Relaxed structures: Pnma SrRuO3(010) on P4/nmm PrSF(001)

1 cell of SrRuO3(010) on 2 of PrSF(001), with [001] along [110]; the film is strained by +1.6% and +0.9% in the plane and −1.3% along its normal. The learned potential PET-MAD placed the film on the substrate, for up to three pairs of terminations. DFT then relaxed up to 6 Å on each side of the interface, with the rest of the substrate held and the rest of the film rigid, and the same atoms of each slab alone.

The interface (12 F, 18 O, 12 Pr, 6 Ru, 12 S and 6 Sr atoms), relaxed in r2SCAN+rVV10:
66
Lattice="3.9719 3.9719 0 -3.9719 3.9719 0 0 0 44.8" pbc="T T F"
S -1.981 3.972 6.798
S 1.991 3.972 6.798
Pr 0.005 1.98 7.728
Pr 0.005 5.952 7.728
F -1.983 1.982 9.371
F -3.966 3.967 9.373
F 0.006 3.967 9.373
F -1.983 5.954 9.371
Pr -1.985 3.97 10.998
Pr 1.987 3.97 10.998
S 0 1.986 11.867
S 0 5.958 11.867
S -1.986 3.972 13.94
S 1.986 3.972 13.94
Pr 0 1.986 14.787
Pr 0 5.958 14.787
F 0 0 16.368
F -1.986 1.986 16.368
F 1.986 1.986 16.368
F 0 3.972 16.368
Pr -1.986 3.972 17.95
Pr 1.986 3.972 17.95
S 0 1.986 18.796
S 0 5.958 18.796
S -1.986 3.972 20.869
S 1.986 3.972 20.869
Pr -0.003 1.984 21.758
Pr -0.006 5.953 21.757
F -1.997 2.042 23.301
F -3.924 3.961 23.311
F -0.067 3.961 23.329
F -1.997 5.9 23.34
Pr -2.005 3.954 24.635
S -0.117 1.91 25.883
S 0.027 5.924 25.889
Pr 1.937 3.847 26.561
O -2.065 5.726 28.136
Ru -0.087 1.915 28.263
O 0.234 3.89 28.253
Ru -0.081 5.87 28.266
O 3.587 3.892 28.407
O 1.902 6.012 28.465
Sr -2.153 3.954 30.165
O 0.151 2.038 30.29
Sr 1.83 3.955 30.303
O -0.292 5.673 30.291
O -2.065 2.121 31.973
O 3.684 3.883 32.012
Ru -0.081 1.89 32.207
Ru -0.078 5.873 32.208
O 0.132 3.884 32.438
O -2.066 5.672 32.457
O -0.316 1.693 34.154
Sr -1.966 3.808 34.154
Sr 1.98 3.782 34.154
O 0.123 6.104 34.154
O 0.15 3.883 35.867
O -2.067 5.639 35.867
Ru -0.082 1.898 36.09
Ru -0.082 5.87 36.09
O -2.069 2.13 36.312
O 3.659 3.885 36.312
O 0.152 2.103 38.025
Sr -2.17 3.96 38.025
Sr 1.828 3.986 38.025
O -0.287 5.636 38.025

The strained slab of Pnma SrRuO3(010) alone (18 O, 6 Ru and 6 Sr atoms), relaxed in r2SCAN+rVV10:
30
Lattice="3.9719 3.9719 0 -3.9719 3.9719 0 0 0 23.04" pbc="T T F"
O 0.003 3.888 6.597
O -2.077 5.779 6.598
Ru -0.08 1.963 6.861
Ru -0.152 5.862 6.861
O 3.778 3.897 7.024
O 1.886 5.978 7.024
Sr -2.173 3.933 8.634
Sr 1.849 3.984 8.634
O 0.234 2.124 8.751
O -0.312 5.548 8.751
O -2.071 2.102 10.419
O 3.68 3.881 10.419
Ru -0.096 1.89 10.677
Ru -0.08 5.878 10.677
O 0.111 3.882 10.919
O -2.072 5.671 10.918
O -0.321 1.693 12.599
Sr -1.971 3.808 12.599
Sr 1.975 3.782 12.599
O 0.118 6.104 12.599
O 0.145 3.883 14.313
O -2.072 5.638 14.313
Ru -0.087 1.898 14.535
Ru -0.087 5.87 14.535
O -2.074 2.129 14.757
O 3.653 3.884 14.757
O 0.147 2.103 16.471
Sr -2.175 3.959 16.471
Sr 1.823 3.986 16.471
O -0.292 5.636 16.471

The interface (12 F, 18 O, 12 Pr, 6 Ru, 12 S and 6 Sr atoms), relaxed in r2SCAN+rVV10:
66
Lattice="3.9719 3.9719 0 -3.9719 3.9719 0 0 0 46.08" pbc="T T F"
S -1.981 3.972 7.041
S 1.991 3.972 7.041
Pr 0.005 1.98 7.971
Pr 0.005 5.952 7.971
F -1.983 1.982 9.614
F -3.966 3.967 9.615
F 0.006 3.967 9.615
F -1.983 5.954 9.614
Pr -1.985 3.97 11.241
Pr 1.987 3.97 11.241
S 0 1.986 12.11
S 0 5.958 12.11
S -1.986 3.972 14.183
S 1.986 3.972 14.183
Pr 0 1.986 15.029
Pr 0 5.958 15.029
F 0 0 16.611
F -1.986 1.986 16.611
F 1.986 1.986 16.611
F 0 3.972 16.611
Pr -1.986 3.972 18.192
Pr 1.986 3.972 18.192
S 0 1.986 19.038
S 0 5.958 19.038
S -1.986 3.972 21.111
S 1.986 3.972 21.111
Pr 0 1.986 21.939
Pr 0.001 5.958 21.939
F -1.984 1.986 23.619
F -3.97 3.973 23.619
F 0.002 3.972 23.621
F -1.984 5.958 23.621
Pr -1.983 3.974 25.168
Pr 1.988 3.972 25.169
S -0.003 1.982 26.14
S 0.009 5.965 26.14
O 1.891 3.83 29.031
O -1.803 4.109 29.031
Sr -0.007 2.108 29.182
Sr -0.081 6.007 29.182
O 0.026 0.228 30.824
O 1.801 5.975 30.824
Ru -1.963 3.986 30.967
Ru 2.015 3.991 30.967
O 0.025 3.781 31.178
O -1.751 5.976 31.179
Sr 0.119 1.929 32.971
O -2.169 3.824 32.965
O 2.178 4.199 32.965
Sr 0.101 5.883 32.97
O 0.019 3.767 34.678
O -1.737 5.983 34.678
Ru -1.968 3.998 34.9
Ru 2.004 3.998 34.9
O 0.017 0.258 35.122
O 1.772 5.985 35.122
Sr -0.084 2.088 36.836
O 1.799 3.764 36.836
O -1.734 4.203 36.836
Sr -0.058 6.086 36.836
O 0.017 0.258 38.55
O 1.772 5.985 38.55
Ru -1.968 3.998 38.772
Ru 2.004 3.998 38.772
O 0.019 3.767 38.994
O -1.737 5.983 38.994

The strained slab of Pnma SrRuO3(010) alone (18 O, 6 Ru and 6 Sr atoms), relaxed in r2SCAN+rVV10:
30
Lattice="3.9719 3.9719 0 -3.9719 3.9719 0 0 0 23.04" pbc="T T F"
O 1.885 3.814 6.506
O -1.782 4.119 6.506
Sr -0.016 2.138 6.733
Sr -0.106 6.02 6.733
O 0.028 0.245 8.283
O 1.787 5.976 8.282
Ru -1.964 3.988 8.459
Ru 2.016 3.995 8.459
O 0.027 3.752 8.663
O -1.721 5.976 8.663
O -2.166 3.818 10.444
O 2.186 4.199 10.444
Sr 0.13 1.922 10.463
Sr 0.11 5.873 10.463
O 0.028 3.76 12.155
O -1.728 5.976 12.155
Ru -1.959 3.991 12.377
Ru 2.013 3.991 12.377
O 0.026 0.251 12.599
O 1.781 5.978 12.599
Sr -0.075 2.081 14.313
O 1.808 3.757 14.313
O -1.725 4.196 14.313
Sr -0.049 6.079 14.313
O 0.026 0.251 16.026
O 1.781 5.978 16.026
Ru -1.959 3.991 16.248
Ru 2.013 3.991 16.248
O 0.028 3.76 16.471
O -1.728 5.976 16.471
